Relaxed structures from a DFT study of a Si dangling bond (backed by two Si and one O) near the interface of HfO2/SiO2 on Si(001)

They can include metastable forms and reference structures, such as a clean host or a free molecule. Learned potentials proposed many of the starting structures, and made any amorphous part.

A reaction's end (H7Hf33NO130Si122), relaxed in r2SCAN:
293
Lattice="10.8885 0 0 0 10.8885 0 1.0762 -0.3654 37.9438" pbc="T T T"
O 2.855 2.733 0.127
O 8.316 8.119 0.155
Si 4.189 9.401 0.234
Si 4.025 3.864 0.282
Si 9.456 9.28 0.258
Si 1.623 1.698 0.432
Si 1.971 7.118 0.383
Si 7.234 6.954 0.503
Si 7.509 1.812 0.566
Si 9.193 3.577 0.598
Si 2.856 -0.008 1.6
Si 5.66 2.783 1.647
Si 0.206 8.16 1.566
Si 8.478 0.034 1.709
Si 3.023 5.505 1.691
Si 5.635 8.22 1.678
Si 0.117 2.763 1.835
Si 8.325 5.376 1.806
Si 4.239 1.379 2.958
Si 1.556 4.185 3.047
Si 9.765 6.808 3.014
Si 1.51 9.56 3
Si 7.016 9.586 3.024
Si 6.91 4.113 3.149
Si 4.34 6.846 3.094
Si 9.78 1.314 3.186
Si 5.613 0.045 4.366
Si 8.338 2.72 4.432
Si 2.922 2.762 4.358
Si 0.211 5.503 4.436
Si 2.897 8.211 4.37
Si 8.379 8.186 4.367
Si 0.239 -0.036 4.495
Si 5.631 5.497 4.51
Si 1.597 1.395 5.775
Si 6.97 1.373 5.771
Si 4.24 4.106 5.786
Si 9.725 4.105 5.767
Si 1.566 6.862 5.774
Si 7.041 6.852 5.799
Si 9.716 9.517 5.793
Si 4.274 9.558 5.75
Si 2.942 0.037 7.147
Si 8.346 0.013 7.113
Si 0.205 2.743 7.126
Si 5.627 2.749 7.123
Si 2.902 5.488 7.13
Si 5.646 8.208 7.133
Si 8.383 5.466 7.154
Si 11.084 8.175 7.153
Si 4.305 1.398 8.513
Si 9.706 1.376 8.472
Si 1.552 4.131 8.487
Si 6.989 4.097 8.49
Si 4.283 6.825 8.491
Si 9.735 6.824 8.53
Si 1.56 9.546 8.49
Si 7.013 9.562 8.502
Si 11.047 -0.006 9.826
Si 8.337 2.723 9.848
Si 2.946 2.799 9.832
Si 5.681 0.042 9.865
Si 5.64 5.461 9.858
Si 11.088 5.459 9.881
Si 2.939 8.197 9.854
Si 8.358 8.192 9.874
Si 1.554 1.395 11.071
Si 9.675 4.099 11.194
Si 1.575 6.837 11.218
Si 6.981 6.83 11.222
Si 4.342 9.552 11.197
Si 7.017 1.374 11.285
Si 4.308 4.119 11.271
Si 9.697 9.551 11.266
Si 2.956 0.101 12.405
Si 11.053 2.67 12.432
Si 2.956 5.529 12.605
Si 8.332 5.476 12.577
Si 5.671 8.197 12.632
Si 11.1 8.189 12.582
Si 8.32 -0.024 12.697
Si 5.668 2.743 12.658
Si 1.521 4.054 13.713
Si 1.66 9.621 13.752
Si 4.271 1.325 13.935
Si 9.779 1.338 13.929
Si 9.725 6.829 13.938
Si 7.006 4.134 14.031
Si 4.246 6.93 14.05
Si 6.993 9.496 14.16
Si 2.616 2.53 15.069
Si 10.931 5.195 15.078
Si 0.551 0.199 15.172
Si 8.723 2.982 15.189
Si 3.271 8.784 15.225
Si 5.085 10.413 15.247
Si 5.844 5.777 15.315
Si 8.232 7.859 15.466
O 1.56 1.405 15.623
O 9.838 4.097 15.689
O 7.05 6.779 15.777
H 0.834 5.822 16.16
O 3.051 3.348 16.408
O 8.168 2.203 16.518
H 5.357 -0.042 16.648
O 11.191 10.261 16.575
O 5.107 5.415 16.725
O 2.48 8.658 16.693
O 8.901 8.113 16.957
Si 1.276 9.371 17.54
O 6.461 3.553 17.91
Si 7.851 2.728 18.013
Si 2.583 3.397 17.955
O 10.021 5.927 17.992
O 1.058 3.988 18.079
Si 5.303 4.659 18.128
Si 9.778 7.518 18.195
O 11.216 8.259 18.236
O 9.213 3.486 18.51
O 2.677 1.911 18.565
O 3.815 4.227 18.644
Si 10.492 4.508 18.643
O 1.962 10.27 18.701
O 7.453 1.507 18.97
O 5.94 5.586 19.298
Si 2.068 0.775 19.52
O 8.999 7.752 19.632
O 0.567 1.296 19.891
O 6.67 10.08 19.986
O 10.721 4.76 20.216
Si 7.536 0.555 20.256
O 9.131 0.265 20.446
Si 6.385 5.196 20.808
O 2.934 0.599 20.871
Si 10.394 1.045 21.055
O 7.83 4.542 21.085
Si 9.197 8.001 21.226
Hf 6.001 8.808 21.311
O 5.285 4.162 21.44
O 6.381 6.668 21.515
O 7.079 1.222 21.648
O 10.366 8.963 21.593
O 3.255 5.767 21.667
Hf 9.72 4.476 21.824
O 10.033 2.428 21.902
O 4.15 8.241 21.894
O 9.324 6.59 22.081
O 7.856 8.579 22.057
O 2.849 3.153 22.171
Si 3.89 4.374 22.194
O 1.551 7.704 22.155
O 11.052 0.292 22.335
Si 3.014 7.193 22.375
O 5.394 10.286 22.575
Hf 3.149 1.043 22.782
O 11.294 4.823 23.146
Hf 0.695 9.244 23.125
Hf 7.583 6.642 23.332
O 2.587 9.966 23.289
Hf 6.58 0.858 23.532
O 4.903 1.965 23.583
O 1.595 1.821 23.738
O 6.471 5.014 23.822
O 3.843 4.607 23.853
Hf 10.438 1.549 23.954
O 8.411 1.99 24.008
O 8.862 4.873 23.953
O 5.882 7.621 24.045
O 3.347 7.213 24.051
Hf 4.441 9.201 24.124
Hf 1.848 3.836 24.172
Hf 10.434 6.041 24.73
O 11.465 7.838 24.663
O 10.639 10.611 24.733
O 8.733 7.46 24.785
O 6.226 10.153 24.888
Hf 7.508 3.614 25.011
Hf 5.042 5.93 24.985
O 3.721 0.341 25.062
O 11.002 3.08 25.259
O 6.583 1.677 25.545
O 1.381 5.487 25.468
Hf 4.544 2.205 25.718
O 2.719 3.018 25.901
O 5.592 4.017 25.934
Hf 2.159 7.323 26.01
O 3.72 8.777 26.031
O 6.704 6.277 26.323
O 3.762 6.027 26.511
O 8.611 9.776 26.52
O 9.792 6.001 26.606
Hf 6.828 -0.235 26.748
Hf 8.304 7.59 26.777
Hf 10.529 10.427 26.787
O 1.461 0.781 26.85
O 8 3.76 26.907
O 1.285 9.125 26.871
Hf 3.026 10.479 26.903
O 9.93 1.458 27.034
Hf 0.943 2.721 27.153
O 4.695 0.898 27.354
O 6.501 8.823 27.547
Hf 6.513 4.918 27.888
O 9.976 7.948 28.021
O 1.948 6.909 28.074
O 7.271 1.137 28.189
O 10.394 3.917 28.201
O 2.242 3.797 28.322
Hf 8.882 2.499 28.377
O 4.907 3.674 28.456
Hf 3.381 5.477 28.496
O 8.025 6.175 28.548
Hf 9.957 5.857 28.747
O 5.229 6.394 28.844
O 2.771 9.728 28.869
O 10.623 10.338 28.874
Hf 0.834 8.515 28.977
Hf 5.604 1.887 29.199
O 0.928 1.868 29.352
O 7.301 3.469 29.403
Hf 5.777 8.331 29.372
O 5.418 10.485 29.659
O 3.734 1.509 29.894
O 11.069 6.935 30.113
Hf 2.362 2.97 30.197
O 9.28 1.88 30.273
O 2.918 5.112 30.388
O 7.383 8.203 30.367
Hf 3.614 10.373 30.513
Hf 10.902 0.489 30.587
O 9.539 4.663 30.734
O 4.405 8.462 30.866
O 0.913 9.358 30.888
O 5.85 2.509 31.237
Hf 7.932 3.236 31.393
O 1.95 0.851 31.607
O 1.058 3.687 31.647
Si 7.715 8.399 31.934
Si 10.577 4.498 31.951
O 3.498 3.37 32.078
O 7.093 4.925 32.081
Hf 11.162 7.862 32.137
O 2.392 7.197 32.244
O 9.172 7.832 32.199
O 9.878 0.093 32.279
O 7.463 9.943 32.316
Si 4.834 2.595 32.516
Hf 2.506 5.167 32.464
O 7.8 1.699 32.625
O 11.235 5.805 32.624
O 3.224 9.828 32.681
O 6.51 7.585 32.761
Si 8.405 0.242 32.924
O 4.268 1.106 32.878
O 4.741 5.936 32.946
Hf 4.062 7.936 32.894
Si 2.755 0.464 32.992
O 9.769 3.572 33.05
Si 6.391 5.928 33.097
O 5.442 3.314 33.847
O 11.188 8.725 33.922
O 1.942 0.746 34.321
O 2.46 5.228 34.425
O 8.246 0.059 34.549
O 7.208 5.829 34.514
Si 10.004 3.415 34.711
O 3.447 7.649 34.797
O 11.523 2.853 35.053
O 8.79 2.511 35.232
O 9.266 7.458 35.24
O 3.488 2.527 35.318
O 9.684 4.902 35.251
Si 5.111 2.799 35.38
Si 2.464 6.487 35.437
Si 10.761 8.152 35.362
O 6.203 1.578 35.523
Si 1.967 1.924 35.453
Si 8.529 6.03 35.467
Si 7.814 1.249 35.56
O 11.843 7.005 35.718
H 5.111 8.117 35.805
H 6.73 8.485 35.997
N 5.92 8.044 36.423
H 6.116 7.051 36.516
O 5.427 3.82 36.612
O 10.8 9.235 36.598
O 1.879 1.241 36.914
O 2.92 5.954 36.9
O 7.911 5.951 36.971
O 8.181 0.795 37.051
H 10.728 3.645 37.205
H 5.832 10.192 37.411
O 3.926 8.07 37.931

A reaction's end (H7Hf33NO130Si122), relaxed in r2SCAN:
293
Lattice="10.8885 0 0 0 10.8885 0 1.0762 -0.3654 37.9438" pbc="T T T"
O 2.885 2.702 0.113
O 8.285 8.142 0.175
Si 4.041 3.852 0.28
Si 4.038 9.309 0.27
Si 9.456 9.271 0.256
H 5.78 0.01 0.394
Si 1.6 1.732 0.4
Si 1.916 6.956 0.387
Si 7.202 6.967 0.484
Si 7.576 1.863 0.564
Si 9.233 3.625 0.595
H 5.719 0.136 1.127
Si 2.831 0.016 1.533
Si 0.207 8.123 1.547
Si 5.702 2.808 1.645
Si 8.502 0.039 1.705
Si 3.01 5.426 1.727
Si 5.592 8.181 1.674
Si 0.124 2.767 1.85
Si 8.319 5.4 1.797
Si 4.262 1.372 2.929
Si 9.77 6.798 3.017
Si 1.534 9.523 2.958
Si 7.02 9.556 2.998
Si 1.563 4.14 3.089
Si 4.335 6.798 3.097
Si 9.8 1.298 3.187
Si 6.935 4.12 3.157
Si 5.625 0.021 4.345
Si 2.934 2.716 4.37
Si 8.354 2.707 4.429
Si 0.212 5.486 4.442
Si 2.91 8.185 4.36
Si 8.383 8.172 4.362
Si 5.639 5.477 4.521
Si 0.272 10.829 4.472
Si 4.284 9.54 5.739
Si 1.61 1.359 5.784
Si 6.978 1.355 5.756
Si 4.255 4.075 5.786
Si 9.732 4.087 5.774
Si 1.571 6.846 5.771
Si 7.048 6.839 5.801
Si 9.734 9.5 5.776
Si 8.361 -0.003 7.098
Si 0.215 2.721 7.125
Si 5.639 2.724 7.123
Si 2.911 5.467 7.122
Si 0.202 8.158 7.15
Si 5.655 8.194 7.13
Si 2.955 0.008 7.152
Si 8.388 5.449 7.156
Si 4.316 1.376 8.514
Si 9.714 1.357 8.468
Si 1.562 4.112 8.484
Si 6.997 4.077 8.49
Si 4.291 6.806 8.484
Si 9.743 6.806 8.529
Si 1.568 9.523 8.491
Si 7.027 9.546 8.494
Si 11.055 -0.025 9.823
Si 8.346 2.704 9.847
Si 2.956 2.781 9.83
Si 5.695 0.024 9.863
Si 5.647 5.443 9.855
Si 11.097 5.44 9.878
Si 2.947 8.175 9.852
Si 8.366 8.175 9.872
Si 1.561 1.377 11.069
Si 9.682 4.082 11.193
Si 1.583 6.817 11.217
Si 6.988 6.812 11.22
Si 4.352 9.533 11.193
Si 7.026 1.357 11.286
Si 4.316 4.102 11.27
Si 9.705 9.534 11.265
Si 2.965 0.083 12.402
Si 11.06 2.653 12.432
Si 2.963 5.511 12.605
Si 8.338 5.458 12.577
Si 5.678 8.18 12.63
Si 11.108 8.171 12.58
Si 8.329 -0.041 12.697
Si 5.677 2.727 12.659
Si 1.527 4.037 13.713
Si 1.667 9.605 13.75
Si 4.278 1.31 13.933
Si 9.785 1.322 13.93
Si 9.732 6.812 13.937
Si 7.011 4.117 14.035
Si 4.251 6.917 14.049
Si 7 9.48 14.158
Si 2.622 2.515 15.07
Si 10.937 5.179 15.078
Si 0.557 0.182 15.17
Si 8.728 2.964 15.195
Si 3.276 8.771 15.227
Si 5.092 10.398 15.245
Si 5.847 5.765 15.316
Si 8.239 7.844 15.465
O 1.567 1.388 15.618
O 9.844 4.08 15.686
O 7.058 6.763 15.773
H 0.841 5.806 16.159
O 3.052 3.335 16.408
O 8.18 2.183 16.524
H 5.367 -0.056 16.645
O 11.196 10.246 16.571
O 5.101 5.416 16.724
O 2.487 8.651 16.695
O 8.908 8.101 16.954
Si 1.281 9.362 17.544
O 6.474 3.562 17.882
Si 7.855 2.724 18.015
Si 2.587 3.386 17.957
O 10.025 5.917 17.989
O 1.063 3.981 18.081
Si 5.308 4.655 18.125
Si 9.783 7.508 18.197
O 11.222 8.246 18.233
O 9.22 3.477 18.51
O 2.676 1.9 18.566
O 3.823 4.213 18.641
Si 10.497 4.501 18.648
O 1.96 10.263 18.704
O 7.432 1.52 18.983
O 5.942 5.578 19.297
Si 2.066 0.768 19.528
O 9.001 7.746 19.63
O 0.566 1.292 19.895
O 6.662 10.084 19.99
O 10.722 4.758 20.22
Si 7.528 0.558 20.263
O 9.126 0.272 20.437
Si 6.384 5.198 20.811
O 2.932 0.595 20.877
Si 10.387 1.046 21.057
O 7.828 4.542 21.084
Si 9.196 8.001 21.224
Hf 5.996 8.812 21.32
O 5.282 4.165 21.443
O 6.379 6.672 21.512
O 10.366 8.965 21.584
O 7.079 1.219 21.659
O 3.251 5.769 21.666
Hf 9.717 4.477 21.829
O 10.028 2.43 21.902
O 4.143 8.243 21.883
O 9.322 6.592 22.081
O 7.857 8.581 22.055
O 2.848 3.154 22.173
Si 3.886 4.377 22.197
O 1.546 7.706 22.155
O 11.038 0.291 22.339
Si 3.01 7.196 22.372
O 5.389 10.289 22.584
Hf 3.147 1.046 22.79
O 11.29 4.825 23.148
Hf 0.689 9.245 23.125
Hf 7.581 6.648 23.333
O 2.581 9.968 23.291
Hf 6.577 0.859 23.546
O 4.901 1.969 23.59
O 1.588 1.823 23.736
O 6.468 5.02 23.823
O 3.837 4.613 23.854
Hf 10.432 1.551 23.96
O 8.406 1.994 24.012
O 8.857 4.876 23.952
O 3.343 7.22 24.048
O 5.877 7.628 24.039
Hf 4.434 9.206 24.131
Hf 1.843 3.838 24.176
Hf 10.426 6.044 24.734
O 11.458 7.841 24.663
O 10.632 10.613 24.737
O 8.725 7.464 24.789
O 6.216 10.156 24.901
Hf 7.501 3.619 25.015
Hf 5.038 5.936 24.986
O 3.714 0.345 25.064
O 10.997 3.082 25.261
O 1.376 5.491 25.468
O 6.579 1.682 25.553
Hf 4.54 2.209 25.726
O 2.714 3.02 25.901
O 5.584 4.023 25.934
Hf 2.152 7.327 26.01
O 3.713 8.781 26.033
O 6.694 6.284 26.327
O 3.756 6.034 26.508
O 8.598 9.781 26.525
O 9.785 6.005 26.608
Hf 6.813 -0.237 26.766
Hf 8.293 7.598 26.786
Hf 10.518 10.429 26.791
O 1.454 0.784 26.854
O 7.993 3.768 26.909
O 1.279 9.13 26.871
Hf 3.019 10.482 26.91
O 9.922 1.461 27.038
Hf 0.937 2.723 27.158
O 4.689 0.898 27.358
O 6.493 8.826 27.57
Hf 6.506 4.926 27.895
O 9.972 7.958 28.017
O 1.938 6.91 28.07
O 7.264 1.141 28.198
O 10.389 3.923 28.2
O 2.24 3.8 28.319
Hf 8.874 2.507 28.378
O 4.902 3.675 28.457
Hf 3.375 5.482 28.491
O 8.021 6.184 28.549
Hf 9.954 5.867 28.747
O 5.22 6.398 28.851
O 2.776 9.721 28.871
O 10.618 10.344 28.877
Hf 0.834 8.523 28.977
Hf 5.594 1.886 29.208
O 0.927 1.876 29.349
O 7.296 3.48 29.406
Hf 5.759 8.338 29.404
O 5.404 10.49 29.668
O 3.727 1.51 29.904
O 11.065 6.951 30.112
Hf 2.361 2.979 30.198
O 9.279 1.894 30.274
O 2.907 5.123 30.379
O 7.376 8.218 30.382
Hf 3.6 10.363 30.532
Hf 10.899 0.503 30.585
O 9.534 4.683 30.723
O 4.407 8.482 30.915
O 0.927 9.374 30.886
O 5.85 2.509 31.241
Hf 7.927 3.258 31.393
O 1.942 0.865 31.608
O 1.055 3.702 31.641
Si 10.578 4.523 31.936
Si 7.709 8.412 31.951
O 3.504 3.39 32.073
O 7.065 4.939 32.075
Hf 11.164 7.882 32.139
O 9.172 7.852 32.205
O 9.881 0.102 32.279
O 2.393 7.226 32.267
O 7.462 9.958 32.337
Si 4.83 2.603 32.515
Hf 2.515 5.197 32.454
O 7.807 1.718 32.625
O 11.235 5.83 32.606
O 3.197 9.844 32.72
O 6.501 7.599 32.772
Si 8.41 0.26 32.925
O 4.255 1.121 32.888
Si 2.738 0.485 32.999
O 9.758 3.613 33.04
O 4.718 5.953 32.956
Hf 4.04 7.963 33.002
Si 6.368 5.946 33.095
O 5.447 3.311 33.85
O 11.187 8.728 33.933
O 1.913 0.795 34.315
O 2.398 5.173 34.414
O 7.179 5.836 34.509
O 8.267 0.1 34.556
Si 9.985 3.476 34.699
O 3.373 7.575 34.835
O 11.495 2.899 35.055
O 8.761 2.58 35.215
O 9.658 4.954 35.248
O 9.223 7.499 35.241
O 3.483 2.546 35.325
Si 1.945 1.977 35.436
Si 5.107 2.812 35.38
Si 10.736 8.146 35.361
Si 8.483 6.071 35.462
Si 2.391 6.414 35.45
Si 7.831 1.296 35.552
O 6.2 1.58 35.55
O 11.778 6.965 35.725
H 6.582 9.082 36.327
H 5.626 10.429 36.407
O 5.431 3.824 36.618
O 10.803 9.226 36.603
N 5.718 9.464 36.688
O 1.844 1.297 36.902
O 2.778 5.81 36.914
O 8.236 0.864 37.043
O 7.875 5.978 36.965
H 10.794 3.7 37.214
O 4 7.796 37.919

A reaction's end (H7Hf33NO130Si122), relaxed in r2SCAN:
293
Lattice="10.8885 0 0 0 10.8885 0 1.0762 -0.3654 37.9438" pbc="T T T"
O 2.854 2.733 0.127
O 8.315 8.119 0.155
Si 4.188 9.401 0.234
Si 4.024 3.864 0.282
Si 9.455 9.28 0.258
Si 1.622 1.698 0.432
Si 1.97 7.118 0.383
Si 7.233 6.954 0.502
Si 7.508 1.812 0.566
Si 9.192 3.577 0.598
Si 2.855 -0.008 1.599
Si 5.659 2.783 1.647
Si 0.205 8.16 1.566
Si 8.477 0.034 1.708
Si 3.022 5.504 1.691
Si 5.633 8.22 1.678
Si 0.116 2.762 1.835
Si 8.324 5.376 1.805
Si 4.239 1.378 2.958
Si 1.555 4.184 3.047
Si 9.764 6.807 3.014
Si 1.509 9.56 2.999
Si 7.015 9.585 3.024
Si 6.91 4.112 3.149
Si 4.339 6.845 3.093
Si 9.779 1.314 3.186
Si 5.612 0.044 4.365
Si 8.337 2.72 4.431
Si 2.921 2.761 4.358
Si 0.21 5.503 4.436
Si 2.896 8.21 4.369
Si 8.378 8.185 4.367
Si 0.237 -0.037 4.495
Si 5.63 5.496 4.51
Si 1.596 1.394 5.775
Si 6.968 1.373 5.77
Si 4.239 4.105 5.785
Si 9.723 4.104 5.767
Si 1.565 6.861 5.774
Si 7.04 6.851 5.799
Si 9.715 9.516 5.793
Si 4.273 9.557 5.75
Si 2.941 0.036 7.147
Si 8.345 0.012 7.113
Si 0.204 2.742 7.126
Si 5.625 2.748 7.122
Si 2.901 5.487 7.13
Si 5.645 8.207 7.132
Si 8.382 5.465 7.154
Si 11.083 8.174 7.152
Si 4.304 1.397 8.513
Si 9.705 1.375 8.471
Si 1.551 4.13 8.487
Si 6.988 4.096 8.49
Si 4.282 6.824 8.49
Si 9.734 6.823 8.53
Si 1.559 9.545 8.49
Si 7.012 9.561 8.502
Si 11.046 -0.007 9.825
Si 8.336 2.722 9.848
Si 2.945 2.798 9.832
Si 5.68 0.041 9.865
Si 5.638 5.46 9.858
Si 11.087 5.458 9.881
Si 2.938 8.196 9.853
Si 8.357 8.191 9.874
Si 1.553 1.393 11.071
Si 9.674 4.098 11.194
Si 1.574 6.836 11.217
Si 6.98 6.829 11.222
Si 4.341 9.551 11.197
Si 7.016 1.373 11.285
Si 4.307 4.118 11.27
Si 9.696 9.55 11.266
Si 2.955 0.1 12.405
Si 11.052 2.669 12.432
Si 2.955 5.528 12.605
Si 8.331 5.475 12.577
Si 5.67 8.196 12.632
Si 11.099 8.188 12.582
Si 8.32 -0.025 12.697
Si 5.667 2.742 12.658
Si 1.52 4.053 13.713
Si 1.659 9.62 13.752
Si 4.27 1.324 13.934
Si 9.779 1.337 13.929
Si 9.725 6.828 13.938
Si 7.005 4.133 14.031
Si 4.245 6.929 14.05
Si 6.993 9.495 14.159
Si 2.615 2.529 15.069
Si 10.93 5.194 15.077
Si 0.55 0.198 15.172
Si 8.722 2.981 15.19
Si 3.27 8.783 15.225
Si 5.084 10.412 15.246
Si 5.843 5.777 15.315
Si 8.232 7.858 15.466
O 1.559 1.405 15.623
O 9.837 4.096 15.689
O 7.05 6.778 15.777
H 0.833 5.821 16.16
O 3.051 3.348 16.407
O 8.169 2.201 16.519
H 5.356 -0.043 16.648
O 11.19 10.261 16.575
O 5.106 5.416 16.726
O 2.48 8.659 16.694
O 8.901 8.112 16.957
Si 1.276 9.371 17.541
O 6.463 3.555 17.907
Si 7.852 2.728 18.013
Si 2.584 3.396 17.954
O 10.021 5.926 17.992
O 1.059 3.987 18.079
Si 5.303 4.66 18.128
Si 9.779 7.517 18.195
O 11.217 8.258 18.235
O 9.214 3.485 18.511
O 2.678 1.91 18.564
O 3.816 4.225 18.644
Si 10.493 4.508 18.643
O 1.96 10.269 18.703
O 7.45 1.51 18.972
O 5.94 5.586 19.298
Si 2.068 0.775 19.521
O 8.999 7.752 19.632
O 0.568 1.298 19.892
O 6.67 10.081 19.986
O 10.722 4.76 20.217
Si 7.536 0.556 20.256
O 9.132 0.266 20.444
Si 6.386 5.197 20.808
O 2.935 0.599 20.871
Si 10.394 1.046 21.055
O 7.831 4.543 21.084
Si 9.198 8.002 21.225
Hf 6.002 8.808 21.312
O 5.286 4.162 21.441
O 6.382 6.669 21.515
O 7.08 1.222 21.649
O 10.367 8.963 21.591
O 3.257 5.768 21.667
Hf 9.721 4.477 21.824
O 10.034 2.429 21.903
O 4.151 8.242 21.893
O 9.325 6.591 22.081
O 7.857 8.58 22.057
O 2.85 3.154 22.171
Si 3.891 4.374 22.194
O 1.552 7.705 22.155
O 11.05 0.292 22.336
Si 3.015 7.194 22.374
O 5.395 10.287 22.576
Hf 3.15 1.044 22.782
O 11.295 4.823 23.146
Hf 0.696 9.244 23.125
Hf 7.584 6.643 23.332
O 2.588 9.967 23.289
Hf 6.581 0.859 23.533
O 4.904 1.966 23.584
O 1.595 1.821 23.737
O 6.472 5.015 23.822
O 3.843 4.608 23.853
Hf 10.439 1.549 23.955
O 8.412 1.99 24.008
O 8.863 4.874 23.953
O 5.883 7.622 24.045
O 3.348 7.214 24.05
Hf 4.442 9.201 24.125
Hf 1.849 3.836 24.172
Hf 10.434 6.042 24.73
O 11.466 7.838 24.663
O 10.64 10.611 24.734
O 8.734 7.461 24.785
O 6.227 10.154 24.888
Hf 7.509 3.615 25.012
Hf 5.043 5.931 24.986
O 3.722 0.342 25.061
O 11.003 3.08 25.259
O 6.584 1.678 25.546
O 1.382 5.488 25.467
Hf 4.545 2.206 25.719
O 2.72 3.019 25.901
O 5.593 4.018 25.933
Hf 2.16 7.323 26.011
O 3.721 8.778 26.031
O 6.705 6.277 26.323
O 3.763 6.028 26.511
O 8.611 9.777 26.52
O 9.793 6.001 26.606
Hf 6.828 -0.234 26.749
O 1.461 0.782 26.85
Hf 8.305 7.591 26.778
Hf 10.529 10.427 26.788
O 8.001 3.761 26.907
O 1.286 9.125 26.87
Hf 3.026 10.48 26.903
O 9.93 1.459 27.034
Hf 0.943 2.721 27.154
O 4.696 0.898 27.354
O 6.502 8.823 27.547
Hf 6.514 4.919 27.888
O 9.977 7.949 28.02
O 1.949 6.909 28.074
O 7.272 1.138 28.189
O 10.395 3.918 28.2
O 2.243 3.798 28.322
Hf 8.883 2.5 28.377
O 4.908 3.674 28.455
Hf 3.382 5.477 28.496
O 8.026 6.177 28.547
Hf 9.958 5.858 28.747
O 5.229 6.394 28.844
O 2.772 9.729 28.868
O 10.624 10.339 28.874
Hf 0.835 8.516 28.977
Hf 5.605 1.888 29.2
O 0.929 1.869 29.352
O 7.302 3.47 29.403
Hf 5.777 8.332 29.372
O 5.419 10.486 29.659
O 3.735 1.51 29.894
O 11.07 6.936 30.113
Hf 2.363 2.97 30.197
O 9.281 1.881 30.273
O 2.919 5.112 30.387
O 7.383 8.203 30.366
Hf 3.614 10.374 30.513
Hf 10.902 0.49 30.588
O 9.54 4.664 30.733
O 4.405 8.463 30.866
O 0.915 9.359 30.888
O 5.851 2.511 31.237
Hf 7.932 3.237 31.393
O 1.951 0.852 31.607
O 1.059 3.687 31.647
Si 7.715 8.4 31.933
Si 10.577 4.499 31.95
O 3.499 3.372 32.078
O 7.093 4.927 32.08
Hf 11.162 7.863 32.136
O 2.392 7.198 32.244
O 9.172 7.832 32.199
O 9.879 0.094 32.279
O 7.463 9.944 32.314
Si 4.835 2.596 32.516
Hf 2.506 5.167 32.464
O 7.8 1.699 32.625
O 11.235 5.806 32.623
O 3.225 9.829 32.681
O 6.51 7.586 32.761
Si 8.405 0.243 32.924
O 4.269 1.108 32.879
O 4.742 5.937 32.946
Hf 4.061 7.937 32.895
Si 2.756 0.465 32.992
O 9.769 3.573 33.049
Si 6.392 5.929 33.096
O 5.442 3.315 33.847
O 11.189 8.725 33.922
O 1.943 0.747 34.321
O 2.46 5.228 34.424
O 8.246 0.06 34.548
O 7.209 5.83 34.513
Si 10.004 3.415 34.711
O 3.447 7.649 34.798
O 11.523 2.854 35.053
O 8.79 2.511 35.232
O 9.266 7.458 35.24
O 3.488 2.528 35.317
O 9.684 4.902 35.251
Si 5.111 2.8 35.379
Si 2.463 6.487 35.437
Si 10.761 8.153 35.362
O 6.203 1.579 35.523
Si 1.967 1.925 35.453
Si 8.53 6.03 35.466
Si 7.814 1.249 35.559
O 11.843 7.005 35.719
H 5.106 8.114 35.806
H 6.725 8.484 35.996
N 5.916 8.044 36.424
H 6.113 7.05 36.517
O 5.427 3.82 36.612
O 10.8 9.235 36.598
O 1.878 1.242 36.913
O 2.92 5.954 36.899
O 7.91 5.951 36.97
O 8.181 0.795 37.051
H 10.727 3.644 37.204
H 5.833 10.191 37.412
O 3.924 8.069 37.932
